Relaxed structures from a DFT study of the coincidence interface of Mo(110) with N-terminated WC-type TaN(0001)

They can include metastable forms and reference structures, such as a clean host or a free molecule. Learned potentials proposed many of the starting structures, and made any amorphous part.

A periodic cell (Mo88N56Ta42), relaxed in r2SCAN with the first 43 atoms held:
186
Lattice="0 7.7175 0 -13.6428 0 0 0.6107 1.8029 22.695" pbc="T T T"
Mo -3.164 0.136 0.662
Mo -6.011 0.384 0.675
Mo -1.346 2.523 0.678
Mo -4.11 2.831 0.657
Mo -13.115 4.921 0.747
Mo -2.224 5.18 0.666
Mo -5.046 5.491 0.655
Mo -0.4 7.574 0.704
Mo -8.74 0.226 0.823
Mo -9.729 2.736 0.764
Mo -6.962 2.873 0.781
Mo -10.471 5.317 0.827
Mo -7.814 5.436 0.809
Mo -11.408 7.708 0.842
Mo -12.393 2.376 0.889
Ta -2.503 2.002 20.504
Ta -5.38 2.526 20.499
Ta -0.578 4.255 20.522
Ta -3.467 4.739 20.501
Ta -6.343 5.292 20.522
Ta -1.54 6.986 20.509
Ta -4.42 7.487 20.494
Ta -7.311 8.058 20.526
Ta 0.396 9.234 20.54
Ta -8.296 3.111 20.558
Ta -11.268 3.704 20.616
Ta -9.288 5.873 20.584
Ta -12.262 6.476 20.575
Ta -10.272 8.638 20.599
N -6.949 1.995 21.796
N -7.91 4.77 21.819
N -5.987 6.945 21.813
N -8.869 7.51 21.812
N -9.873 2.564 21.88
N -13.005 3.225 21.929
N -2.207 3.645 21.913
N -5.044 4.138 21.88
N -0.304 5.942 21.92
N -3.147 6.372 21.905
N -12.034 8.201 21.936
N -1.248 8.647 21.925
N -4.089 9.099 21.895
N -10.993 5.406 21.996
Mo -2.376 1.414 2.935
Mo -7.857 1.493 2.926
Mo -5.095 1.495 2.91
Mo -3.275 4.021 2.913
Mo -6.011 4.071 2.907
Mo -1.464 6.52 2.944
Mo -6.921 6.642 2.929
Mo -4.189 6.623 2.905
Mo -11.497 3.94 3.05
Mo -0.558 3.921 2.982
Mo -8.782 4.039 2.958
Mo -12.419 6.485 3.04
Mo -9.678 6.589 3.039
Mo -13.322 1.329 3.061
Mo -10.59 1.405 3.066
Mo -9.652 2.72 5.246
Mo -6.932 2.776 5.185
Mo -4.212 2.782 5.164
Mo -1.491 2.752 5.221
Mo -7.839 5.332 5.205
Mo -2.396 5.333 5.199
Mo -5.117 5.361 5.173
Mo -8.744 7.884 5.238
Mo -6.027 7.932 5.176
Mo -3.302 7.915 5.181
Mo -0.578 7.88 5.241
Mo -12.4 2.717 5.283
Mo -13.31 5.297 5.251
Mo -10.568 5.289 5.26
Mo -11.475 7.856 5.286
Mo -7.835 1.448 7.448
Mo -5.129 1.478 7.398
Mo -2.393 1.496 7.418
Mo -8.745 4.015 7.448
Mo -6.032 4.048 7.386
Mo -3.298 4.069 7.409
Mo -6.921 6.617 7.431
Mo -4.221 6.642 7.415
Mo -1.488 6.637 7.447
Mo -10.562 1.437 7.489
Mo -13.309 1.469 7.484
Mo -11.483 4.023 7.475
Mo -0.583 4.057 7.471
Mo -12.395 6.601 7.486
Mo -9.633 6.586 7.483
Mo -6.9 2.751 9.636
Mo -4.18 2.857 9.597
Mo -5.111 5.392 9.616
Mo -3.294 8.032 9.641
Mo -9.64 2.65 9.694
Mo -12.364 2.712 9.725
Mo -1.469 2.854 9.711
Mo -10.562 5.226 9.703
Mo -13.279 5.335 9.727
Mo -7.852 5.266 9.684
Mo -2.392 5.457 9.696
Mo -11.44 7.823 9.712
Mo -8.706 7.827 9.735
Mo -6.037 7.902 9.724
Mo -0.554 7.953 9.724
Mo -13.157 1.416 11.947
Mo -2.417 1.782 11.909
Mo -5.324 2.52 11.919
Mo -0.485 4.105 11.932
Mo -3.429 4.512 11.937
Mo -1.448 6.795 11.919
Mo -4.358 7.34 11.938
Mo -10.304 1.029 11.956
Mo -8.264 3.195 11.956
Mo -11.235 3.761 11.956
Mo -6.301 5.377 11.965
Mo -9.314 6.007 11.96
Mo -12.217 6.441 11.962
N -4.099 1.363 13.294
N -2.13 3.569 13.337
N -5.092 4.181 13.345
N -3.095 6.315 13.34
N -7.051 2.104 13.371
N -9.958 2.623 13.369
N -12.856 3.097 13.377
N -8.034 4.834 13.352
N -10.932 5.359 13.389
N -0.183 5.818 13.366
N -6.013 6.913 13.397
N -9.085 7.562 13.413
N -11.902 8.088 13.391
N -1.152 8.548 13.357
Ta -7.367 8.085 14.635
Ta -2.482 1.952 14.745
Ta -5.425 2.536 14.735
Ta -4.433 7.467 14.74
Ta -13.202 1.443 14.78
Ta -8.328 3.138 14.766
Ta -11.253 3.678 14.789
Ta -0.527 4.179 14.768
Ta -3.45 4.707 14.752
Ta -6.378 5.316 14.763
Ta -9.321 5.902 14.784
Ta -12.234 6.418 14.792
Ta -1.503 6.923 14.759
Ta -10.29 8.641 14.787
N -4.106 1.428 16.182
N -7.037 1.999 16.181
N -9.959 2.576 16.24
N -12.872 3.108 16.228
N -2.152 3.63 16.192
N -5.082 4.191 16.191
N -8.012 4.773 16.224
N -10.933 5.326 16.243
N -0.205 5.852 16.217
N -3.128 6.385 16.189
N -6.06 6.963 16.184
N -8.986 7.536 16.218
N -11.905 8.076 16.238
N -1.18 8.601 16.201
Ta -2.485 1.99 17.625
Ta -5.41 2.539 17.618
Ta -0.534 4.21 17.65
Ta -3.459 4.742 17.624
Ta -6.385 5.304 17.636
Ta -1.51 6.958 17.637
Ta -4.434 7.499 17.616
Ta -7.359 8.065 17.619
Ta 0.44 1.461 17.664
Ta -8.333 3.11 17.659
Ta -11.254 3.673 17.693
Ta -9.306 5.873 17.677
Ta -12.229 6.427 17.681
Ta -10.281 8.633 17.684
N -4.102 9.151 19.048
N -7.024 1.995 19.061
N -9.958 2.57 19.128
N -12.884 3.139 19.109
N -2.164 3.653 19.063
N -5.075 4.189 19.055
N -8.002 4.762 19.089
N -10.939 5.332 19.14
N -0.217 5.885 19.09
N -3.133 6.398 19.053
N -6.048 6.953 19.052
N -8.978 7.523 19.099
N -11.912 8.098 19.121
N -1.191 8.628 19.074

A periodic cell (Mo88N56Ta42), relaxed in r2SCAN with the first 43 atoms held:
186
Lattice="0 7.7175 0 -13.6428 0 0 0.6107 1.8029 22.695" pbc="T T T"
Mo -3.164 0.136 0.662
Mo -6.011 0.384 0.675
Mo -1.346 2.523 0.678
Mo -4.11 2.831 0.657
Mo -13.115 4.921 0.747
Mo -2.224 5.18 0.666
Mo -5.046 5.491 0.655
Mo -0.4 7.574 0.704
Mo -8.74 0.226 0.823
Mo -9.729 2.736 0.764
Mo -6.962 2.873 0.781
Mo -10.471 5.317 0.827
Mo -7.814 5.436 0.809
Mo -11.408 7.708 0.842
Mo -12.393 2.376 0.889
Ta -2.503 2.002 20.504
Ta -5.38 2.526 20.499
Ta -0.578 4.255 20.522
Ta -3.467 4.739 20.501
Ta -6.343 5.292 20.522
Ta -1.54 6.986 20.509
Ta -4.42 7.487 20.494
Ta -7.311 8.058 20.526
Ta 0.396 9.234 20.54
Ta -8.296 3.111 20.558
Ta -11.268 3.704 20.616
Ta -9.288 5.873 20.584
Ta -12.262 6.476 20.575
Ta -10.272 8.638 20.599
N -6.949 1.995 21.796
N -7.91 4.77 21.819
N -5.987 6.945 21.813
N -8.869 7.51 21.812
N -9.873 2.564 21.88
N -13.005 3.225 21.929
N -2.207 3.645 21.913
N -5.044 4.138 21.88
N -0.304 5.942 21.92
N -3.147 6.372 21.905
N -12.034 8.201 21.936
N -1.248 8.647 21.925
N -4.089 9.099 21.895
N -10.993 5.406 21.996
Mo -2.371 1.387 2.937
Mo -7.852 1.47 2.927
Mo -5.09 1.469 2.912
Mo -6.004 4.046 2.909
Mo -3.269 3.996 2.915
Mo -1.459 6.495 2.942
Mo -6.916 6.619 2.929
Mo -4.181 6.596 2.907
Mo -11.495 3.914 3.046
Mo -0.557 3.895 2.983
Mo -8.779 4.017 2.957
Mo -12.418 6.459 3.042
Mo -9.675 6.566 3.037
Mo -13.32 1.304 3.06
Mo -10.59 1.382 3.067
Mo -9.65 2.674 5.242
Mo -6.925 2.726 5.186
Mo -4.2 2.725 5.165
Mo -1.489 2.7 5.229
Mo -13.306 5.249 5.246
Mo -7.829 5.278 5.2
Mo -5.106 5.301 5.169
Mo -2.385 5.273 5.205
Mo -8.742 7.835 5.231
Mo -0.577 7.831 5.24
Mo -6.014 7.877 5.175
Mo -3.293 7.86 5.182
Mo -12.409 2.678 5.287
Mo -10.563 5.24 5.259
Mo -11.479 7.813 5.28
Mo -7.824 1.379 7.436
Mo -5.111 1.407 7.393
Mo -2.382 1.421 7.43
Mo -8.736 3.944 7.447
Mo -6.007 3.964 7.387
Mo -3.295 3.991 7.428
Mo -6.917 6.533 7.408
Mo -4.2 6.563 7.411
Mo -1.483 6.562 7.445
Mo -13.309 1.401 7.483
Mo -10.574 1.377 7.473
Mo -11.486 3.953 7.482
Mo -0.589 3.977 7.512
Mo -12.401 6.531 7.483
Mo -9.65 6.512 7.453
Mo -4.149 2.734 9.632
Mo -7.844 5.154 9.641
Mo -5.107 5.255 9.625
Mo -8.756 7.725 9.647
Mo -9.652 2.576 9.671
Mo -6.935 2.603 9.681
Mo -12.374 2.655 9.739
Mo -10.547 5.16 9.697
Mo -13.27 5.262 9.739
Mo -2.381 5.368 9.706
Mo -11.435 7.751 9.716
Mo -6.035 7.779 9.673
Mo -3.268 7.938 9.654
Mo -0.541 7.891 9.713
Mo -1.469 2.751 9.774
Mo -13.186 1.401 11.939
Mo -5.327 2.55 11.933
Mo -0.523 4.12 11.934
Mo -6.343 5.42 11.948
Mo -9.307 6.02 11.948
Mo -1.457 6.803 11.91
Mo -4.371 7.4 11.914
Mo -10.298 1.041 11.951
Mo -8.346 3.255 11.953
Mo -11.249 3.745 11.957
Mo -3.403 4.56 11.956
Mo -12.218 6.45 11.958
Mo -7.37 8.194 11.962
N -5.114 4.222 13.343
N -3.123 6.387 13.32
N -4.199 1.409 13.351
N -7.092 2.081 13.377
N -9.967 2.642 13.377
N -12.868 3.117 13.366
N -2.124 3.713 13.398
N -8.042 4.855 13.375
N -10.922 5.38 13.375
N -0.179 5.859 13.373
N -6.119 7.02 13.373
N -9.009 7.61 13.375
N -11.886 8.102 13.379
N -1.115 8.568 13.371
Ta -2.489 1.996 14.626
Ta -5.425 2.563 14.747
Ta -3.459 4.763 14.746
Ta -1.498 6.981 14.738
Ta -4.451 7.528 14.735
Ta -13.21 1.46 14.764
Ta -8.35 3.16 14.782
Ta -11.264 3.697 14.789
Ta -0.538 4.22 14.766
Ta -6.402 5.347 14.764
Ta -9.318 5.916 14.788
Ta -12.224 6.439 14.788
Ta -7.385 8.113 14.778
Ta -10.292 8.669 14.791
N -4.112 1.46 16.168
N -7.045 2.033 16.216
N -9.967 2.593 16.242
N -12.876 3.129 16.228
N -2.159 3.659 16.178
N -5.091 4.222 16.195
N -8.018 4.795 16.228
N -10.933 5.342 16.243
N -0.206 5.881 16.215
N -3.135 6.421 16.186
N -6.07 6.984 16.205
N -8.995 7.552 16.237
N -11.905 8.095 16.235
N -1.19 8.634 16.178
Ta -2.488 2.012 17.596
Ta -5.409 2.56 17.623
Ta -0.54 4.228 17.643
Ta -3.46 4.763 17.618
Ta -6.386 5.321 17.642
Ta -1.514 6.98 17.626
Ta -4.434 7.519 17.614
Ta 0.433 1.479 17.655
Ta -8.339 3.127 17.671
Ta -11.262 3.686 17.694
Ta -9.314 5.886 17.684
Ta -12.235 6.442 17.679
Ta -7.363 8.082 17.654
Ta -10.29 8.646 17.69
N -4.099 9.163 19.044
N -7.025 2.009 19.07
N -9.963 2.578 19.131
N -12.888 3.147 19.109
N -2.167 3.66 19.058
N -5.075 4.2 19.057
N -8.005 4.772 19.092
N -10.943 5.34 19.142
N -0.22 5.895 19.089
N -3.133 6.409 19.052
N -6.045 6.96 19.059
N -8.986 7.53 19.107
N -11.917 8.106 19.121
N -1.196 8.64 19.067

A periodic cell (Mo90N56Ta42), relaxed in r2SCAN with the first 43 atoms held:
188
Lattice="0 7.7175 0 -13.6428 0 0 0.6107 1.8029 22.695" pbc="T T T"
Mo -3.164 0.136 0.662
Mo -6.011 0.384 0.675
Mo -1.346 2.523 0.678
Mo -4.11 2.831 0.657
Mo -13.115 4.921 0.747
Mo -2.224 5.18 0.666
Mo -5.046 5.491 0.655
Mo -0.4 7.574 0.704
Mo -8.74 0.226 0.823
Mo -9.729 2.736 0.764
Mo -6.962 2.873 0.781
Mo -10.471 5.317 0.827
Mo -7.814 5.436 0.809
Mo -11.408 7.708 0.842
Mo -12.393 2.376 0.889
Ta -2.503 2.002 20.504
Ta -5.38 2.526 20.499
Ta -0.578 4.255 20.522
Ta -3.467 4.739 20.501
Ta -6.343 5.292 20.522
Ta -1.54 6.986 20.509
Ta -4.42 7.487 20.494
Ta -7.311 8.058 20.526
Ta 0.396 9.234 20.54
Ta -8.296 3.111 20.558
Ta -11.268 3.704 20.616
Ta -9.288 5.873 20.584
Ta -12.262 6.476 20.575
Ta -10.272 8.638 20.599
N -6.949 1.995 21.796
N -7.91 4.77 21.819
N -5.987 6.945 21.813
N -8.869 7.51 21.812
N -9.873 2.564 21.88
N -13.005 3.225 21.929
N -2.207 3.645 21.913
N -5.044 4.138 21.88
N -0.304 5.942 21.92
N -3.147 6.372 21.905
N -12.034 8.201 21.936
N -1.248 8.647 21.925
N -4.089 9.099 21.895
N -10.993 5.406 21.996
Mo -2.382 1.397 2.926
Mo -7.861 1.477 2.915
Mo -5.094 1.476 2.905
Mo -8.791 4.021 2.944
Mo -3.279 4.003 2.909
Mo -6.01 4.054 2.898
Mo -1.47 6.503 2.935
Mo -6.922 6.627 2.917
Mo -4.188 6.602 2.901
Mo -11.511 3.923 3.036
Mo -0.571 3.903 2.976
Mo -12.436 6.467 3.027
Mo -9.689 6.571 3.025
Mo -13.339 1.313 3.053
Mo -10.603 1.386 3.051
Mo -4.224 2.735 5.147
Mo -5.126 5.314 5.148
Mo -6.034 7.89 5.147
Mo -9.68 2.69 5.212
Mo -6.946 2.74 5.157
Mo -1.517 2.708 5.215
Mo -13.341 5.26 5.233
Mo -10.599 5.257 5.228
Mo -7.853 5.291 5.174
Mo -2.417 5.283 5.188
Mo -8.766 7.848 5.204
Mo -0.607 7.84 5.229
Mo -3.315 7.866 5.165
Mo -12.436 2.683 5.258
Mo -11.512 7.824 5.253
Mo -10.615 1.391 7.436
Mo -7.869 1.393 7.379
Mo -5.139 1.429 7.367
Mo -2.426 1.456 7.423
Mo -11.529 3.975 7.445
Mo -8.79 3.964 7.392
Mo -6.046 3.983 7.371
Mo -3.329 4.027 7.409
Mo -9.696 6.532 7.422
Mo -6.953 6.545 7.379
Mo -4.231 6.586 7.387
Mo -1.516 6.59 7.436
Mo -13.344 1.415 7.458
Mo -0.614 4.007 7.456
Mo -12.436 6.548 7.457
Mo -9.715 2.575 9.598
Mo -6.985 2.656 9.559
Mo -7.894 5.185 9.584
Mo -5.17 5.296 9.632
Mo -8.814 7.727 9.602
Mo -6.071 7.843 9.567
Mo -12.418 2.669 9.705
Mo -4.25 2.749 9.661
Mo -1.498 2.754 9.696
Mo -10.597 5.167 9.674
Mo -13.32 5.277 9.713
Mo -2.412 5.33 9.69
Mo -11.502 7.77 9.7
Mo -3.319 7.903 9.663
Mo -0.591 7.88 9.71
Mo -7.813 1.22 11.776
Mo -5.139 1.494 11.759
Mo -8.779 3.621 11.769
Mo -6.089 4.009 11.807
Mo -3.367 4.154 11.818
Mo -6.865 6.558 11.775
Mo -4.218 6.708 11.773
Mo -10.449 1.105 11.941
Mo -2.426 1.66 11.925
Mo -9.519 6.168 11.907
Mo -1.462 6.766 11.949
Mo -13.221 1.401 11.955
Mo -11.388 3.774 11.956
Mo -0.524 4.097 11.951
Mo -12.279 6.44 11.96
N -10.05 2.681 13.406
N -12.887 3.105 13.397
N -2.086 3.591 13.412
N -8.076 4.869 13.36
N -10.991 5.397 13.408
N -0.185 5.83 13.395
N -9.095 7.657 13.406
N -11.932 8.105 13.396
N -1.13 8.555 13.398
N -4.003 1.446 13.495
N -6.966 2.019 13.452
N -4.967 4.217 13.486
N -3.035 6.394 13.474
N -5.941 6.96 13.503
Ta -5.362 2.558 14.735
Ta -8.334 3.159 14.725
Ta -6.355 5.32 14.723
Ta -7.34 8.088 14.721
Ta -13.196 1.461 14.804
Ta -2.435 1.978 14.787
Ta -11.274 3.713 14.81
Ta -0.517 4.196 14.797
Ta -3.398 4.742 14.764
Ta -9.326 5.933 14.77
Ta -12.234 6.445 14.812
Ta -1.473 6.942 14.795
Ta -4.371 7.506 14.76
Ta -10.305 8.691 14.798
N -4.087 1.448 16.213
N -7.029 2.018 16.189
N -9.953 2.6 16.234
N -2.132 3.649 16.226
N -5.07 4.209 16.201
N -8.009 4.785 16.194
N -10.924 5.348 16.248
N -0.188 5.866 16.247
N -3.105 6.403 16.222
N -6.051 6.967 16.198
N -8.983 7.555 16.22
N -1.159 8.615 16.239
N -12.863 3.123 16.25
N -11.894 8.095 16.252
Ta -2.476 2.002 17.644
Ta -5.403 2.552 17.62
Ta -8.326 3.123 17.646
Ta -3.452 4.754 17.633
Ta -6.379 5.313 17.625
Ta -4.427 7.51 17.625
Ta -7.353 8.076 17.632
Ta 0.45 1.473 17.679
Ta -11.245 3.686 17.701
Ta -0.524 4.221 17.666
Ta -9.299 5.884 17.671
Ta -12.218 6.439 17.692
Ta -1.499 6.969 17.655
Ta -10.273 8.646 17.688
N -7.022 2.005 19.061
N -9.951 2.577 19.127
N -12.877 3.146 19.117
N -2.16 3.66 19.072
N -5.073 4.196 19.056
N -7.999 4.767 19.082
N -10.932 5.339 19.142
N -0.21 5.892 19.099
N -3.129 6.404 19.06
N -6.045 6.955 19.054
N -8.976 7.527 19.1
N -11.905 8.105 19.127
N -1.184 8.635 19.083
N -4.1 9.157 19.054

A slab (Mo89N56Ta42), relaxed in r2SCAN with the first 43 atoms held:
187
Lattice="0 7.7175 0 -13.6428 0 0 0 0 34.3327" pbc="T T F"
Ta -7.311 0.34 13.713
Ta -13.246 1.516 13.727
Ta -2.503 2.002 13.691
Ta -5.38 2.526 13.686
Ta -8.296 3.111 13.745
Ta -0.578 4.255 13.709
Ta -3.467 4.739 13.688
Ta -6.343 5.292 13.709
Ta -1.54 6.986 13.696
Ta -4.42 7.487 13.681
Ta -10.272 0.92 13.786
Ta -11.268 3.704 13.803
Ta -9.288 5.873 13.771
Ta -12.262 6.476 13.762
N -6.949 1.995 14.983
N -7.91 4.77 15.006
N -5.987 6.945 15
N -8.869 7.51 14.999
N -12.034 0.483 15.123
N -1.248 0.929 15.112
N -4.089 1.382 15.082
N -9.873 2.564 15.067
N -13.005 3.225 15.116
N -2.207 3.645 15.1
N -5.044 4.138 15.067
N -0.304 5.942 15.107
N -3.147 6.372 15.092
N -10.993 5.406 15.182
Mo -2.553 1.938 16.544
Mo -3.5 4.633 16.539
Mo -1.613 6.983 16.548
Mo -4.436 7.294 16.537
Mo -13.432 1.659 16.586
Mo -5.4 2.187 16.557
Mo -0.736 4.326 16.56
Mo -9.119 4.539 16.646
Mo -12.505 6.724 16.629
Mo -10.798 1.793 16.724
Mo -8.129 2.029 16.705
Mo -6.351 4.676 16.662
Mo -9.86 7.12 16.709
Mo -7.203 7.239 16.691
Mo -11.783 4.179 16.771
N -1.135 0.943 6.833
N -4.062 1.498 6.815
N -6.991 2.048 6.843
N -2.109 3.701 6.823
N -5.038 4.255 6.821
N -0.161 5.902 6.847
N -3.085 6.458 6.816
N -6.015 7.01 6.829
N -11.858 0.384 6.872
N -9.912 2.59 6.88
N -12.83 3.143 6.862
N -7.965 4.802 6.859
N -10.885 5.344 6.881
N -8.94 7.554 6.87
Ta -2.458 2.034 7.846
Ta -5.387 2.586 7.845
Ta -3.433 4.791 7.841
Ta -4.41 7.548 7.839
Ta -7.342 0.377 7.872
Ta -10.269 0.921 7.912
Ta -13.181 1.475 7.887
Ta -8.319 3.131 7.891
Ta -11.24 3.676 7.914
Ta -0.51 4.235 7.872
Ta -6.365 5.341 7.859
Ta -9.295 5.884 7.905
Ta -12.21 6.434 7.902
Ta -1.483 6.994 7.857
N -1.173 0.915 9.439
N -4.108 1.458 9.42
N -7.048 2.009 9.447
N -2.151 3.669 9.429
N -5.089 4.213 9.425
N -3.128 6.421 9.421
N -6.069 6.968 9.434
N -11.899 0.367 9.48
N -9.967 2.568 9.488
N -12.867 3.125 9.471
N -8.023 4.767 9.465
N -10.933 5.325 9.489
N -0.197 5.879 9.454
N -8.997 7.526 9.477
Ta -7.36 0.352 10.837
Ta -2.483 2.011 10.809
Ta -5.409 2.554 10.809
Ta -0.533 4.226 10.834
Ta -3.458 4.762 10.805
Ta -6.385 5.311 10.825
Ta -1.508 6.977 10.819
Ta -4.433 7.515 10.803
Ta -10.284 0.915 10.881
Ta -13.202 1.473 10.851
Ta -8.336 3.112 10.857
Ta -11.256 3.675 10.887
Ta -9.31 5.872 10.874
Ta -12.229 6.434 10.87
N -4.101 1.441 12.244
N -3.132 6.407 12.248
N -11.914 0.385 12.322
N -1.191 0.919 12.271
N -7.022 2.002 12.266
N -9.959 2.572 12.33
N -12.885 3.146 12.309
N -2.164 3.663 12.259
N -5.073 4.196 12.252
N -8.001 4.765 12.289
N -10.94 5.335 12.342
N -0.217 5.893 12.288
N -6.043 6.954 12.254
N -8.981 7.523 12.305
Mo -0.854 0.584 18.817
Mo -6.312 0.709 18.812
Mo -3.582 0.687 18.791
Mo -1.773 3.196 18.815
Mo -7.245 3.278 18.811
Mo -4.49 3.278 18.796
Mo -8.171 5.823 18.838
Mo -2.67 5.803 18.796
Mo -5.406 5.853 18.793
Mo -11.813 0.548 18.911
Mo -9.066 0.657 18.92
Mo -12.715 3.112 18.936
Mo -9.981 3.191 18.941
Mo -13.6 5.701 18.861
Mo -10.886 5.726 18.927
Mo -3.615 4.535 21.049
Mo -13.626 1.915 21.098
Mo -10.877 1.909 21.139
Mo -8.144 1.936 21.108
Mo -2.698 1.949 21.054
Mo -5.427 1.974 21.065
Mo -11.808 4.48 21.132
Mo -9.048 4.493 21.115
Mo -6.33 4.54 21.079
Mo -0.889 4.503 21.083
Mo -12.711 7.058 21.108
Mo -9.968 7.053 21.12
Mo -7.23 7.096 21.091
Mo -4.511 7.115 21.053
Mo -1.8 7.077 21.066
Mo -11.808 0.631 23.334
Mo -9.063 0.644 23.33
Mo -6.338 0.645 23.303
Mo -3.62 0.634 23.279
Mo -0.896 0.633 23.308
Mo -12.717 3.203 23.333
Mo -9.984 3.213 23.333
Mo -7.238 3.231 23.333
Mo -4.523 3.207 23.293
Mo -1.816 3.209 23.305
Mo -13.634 5.779 23.323
Mo -10.885 5.781 23.343
Mo -8.158 5.795 23.335
Mo -5.444 5.776 23.305
Mo -2.709 5.78 23.287
Mo -8.171 1.906 25.504
Mo -5.456 1.936 25.538
Mo -2.709 1.939 25.527
Mo -3.643 4.525 25.548
Mo -4.511 7.081 25.479
Mo -13.632 1.922 25.573
Mo -10.887 1.896 25.595
Mo -11.81 4.487 25.579
Mo -9.047 4.463 25.579
Mo -6.336 4.495 25.582
Mo -0.896 4.5 25.563
Mo -9.987 7.046 25.56
Mo -12.72 7.064 25.578
Mo -7.219 7.055 25.559
Mo -1.814 7.088 25.57
Mo -9.979 3.135 27.644
Mo -4.453 3.28 27.623
Mo -8.252 5.68 27.647
Mo -2.734 5.841 27.629
Mo -9.001 0.543 27.688
Mo -11.809 0.596 27.689
Mo -3.703 0.696 27.669
Mo -0.91 0.667 27.681
Mo -12.706 3.213 27.691
Mo -1.824 3.222 27.663
Mo -10.893 5.754 27.679
Mo -0.016 5.772 27.687
Mo -6.782 1.757 27.837
Mo -5.894 7.154 27.843
